Relaxed surfaces of SrLa3Mn4Sn4 (Pm)

Miller indices refer to the conventional cell with roughly a = 7.8 Å, b = 4.7 Å, c = 8.7 Å, beta = 90.0°. A slab's termination, or an adsorbate's site, needn't be the most stable one. Unless it was free, the lattice is the bulk crystal's, which may come from another functional.

A (101) slab (6 La, 8 Mn, 8 Sn and 2 Sr atoms, net moment 0.1 μB), relaxed in r2SCAN with the first 12 atoms held:
24
Lattice="4.7427 0 0 0 11.4835 0 0 0 25.1158" pbc="T T F"
Mn 2.371 1.63 10.126
Sn 0 7.893 10.251
Mn 2.371 6.628 11.089
Sr 0 4.28 11.401
Sn 0 0.915 11.486
La 2.371 9.977 11.474
La 0 7.633 13.629
Sn 2.371 5.206 13.682
La 2.371 1.836 13.756
Mn 0 11.014 14.02
Sn 2.371 9.749 14.839
Mn 0 4.494 15.024
La 0 2.155 7.949
Sn 2.371 11.287 7.931
La 2.371 8.003 8.002
Mn 0 5.705 8.363
Sn 2.371 4.368 8.931
Mn 0 10.574 9.208
Mn 2.371 7.026 15.939
Sn 0 1.801 16.097
Mn 2.371 0.449 16.712
La 2.371 3.955 17.208
Sn 0 6.268 17.219
Sr 0 9.605 17.318

A (10-1) slab (6 La, 8 Mn, 8 Sn and 2 Sr atoms, net moment 1.1 μB), relaxed in r2SCAN with the first 12 atoms held:
24
Lattice="4.7427 0 0 0 11.6454 0 0 0 24.937" pbc="T T F"
Sn 0 4.036 10.238
Mn 2.371 10.253 10.182
Mn 2.371 5.442 10.859
La 2.371 1.833 11.31
La 0 7.786 11.356
Sn 0 11.175 11.388
Sn 2.371 6.722 13.549
La 2.371 10.094 13.55
Sr 0 4.348 13.589
Mn 0 0.747 14.046
Sn 2.371 2.134 14.667
Mn 0 7.624 14.755
Sr 0 9.843 7.703
Sn 2.371 0.607 7.944
La 2.371 3.843 7.927
Mn 0 6.202 8.408
Sn 2.371 7.58 8.912
Mn 0 1.361 9.101
Mn 2.371 4.767 15.873
Sn 0 10.188 16.096
Mn 2.371 11.589 16.355
La 0 2.274 17.013
Sn 0 5.609 17.023
La 2.371 7.917 16.975

A (102) slab (9 La, 12 Mn, 12 Sn and 3 Sr atoms, net moment 0.3 μB), relaxed in r2SCAN with the first 15 atoms held:
36
Lattice="4.7427 0 0 0 17.8074 0 0 0 27.7103" pbc="T T F"
Sn 2.371 4.338 11.566
La 2.371 15.08 11.669
Mn 2.371 11.788 12.398
La 2.371 1.177 12.736
Mn 0 4.102 13.068
Mn 2.371 6.749 13.118
Sr 0 9.67 13.459
Mn 0 16.89 13.738
La 0 13.567 14.471
Sn 0 6.518 14.637
Sn 0 1.856 14.939
Sn 2.371 15.962 14.924
Sn 2.371 11.291 15.313
La 2.371 4.225 15.415
Mn 2.371 0.933 16.144
Sn 2.371 15.099 7.959
La 2.371 12.153 8.992
Mn 0 15.086 9.264
Mn 2.371 17.441 9.37
Sr 0 2.642 9.696
Mn 0 10.103 10.16
La 0 6.712 10.903
Sn 0 17.398 10.999
Sn 2.371 9.007 11.11
Sn 0 12.735 11.217
La 2.371 8.166 16.351
Mn 0 10.953 16.744
Mn 2.371 13.761 16.818
Sr 0 16.561 17.343
Mn 0 6.139 17.729
La 0 2.763 18.201
Sn 0 13.365 18.239
Sn 2.371 4.982 18.645
Sn 0 8.887 18.703
La 2.371 11.254 18.988
Mn 2.371 7.57 19.418
